Relaxed crystal structures

Cr2P (P-62m), relaxed in r2SCAN:
{"group": "P-62m", "cell": {"a": 6.233, "c": 3.53}, "sites": [["Cr", "3f", 0.2509, 0, 0], ["Cr", "3g", 0.6023, 0, 0.5], ["P", "2c", "1/3", "2/3", 0], ["P", "1b", 0, 0, 0.5]]}

Cr2P (P-62m), no spin, relaxed in r2SCAN:
{"group": "P-62m", "cell": {"a": 6.199, "c": 3.063}, "sites": [["Cr", "3f", 0.2643, 0, 0], ["Cr", "3g", 0.6044, 0, 0.5], ["P", "2c", "1/3", "2/3", 0], ["P", "1b", 0, 0, 0.5]]}

Mg2P (P-3m1), relaxed in r2SCAN:
{"group": "P-3m1", "cell": {"a": 4.135, "c": 9.351}, "sites": [["Mg", "2c", 0, 0, 0.1538], ["Mg", "2d", "1/3", "2/3", 0.5994], ["P", "2d", "1/3", "2/3", 0.3124]]}
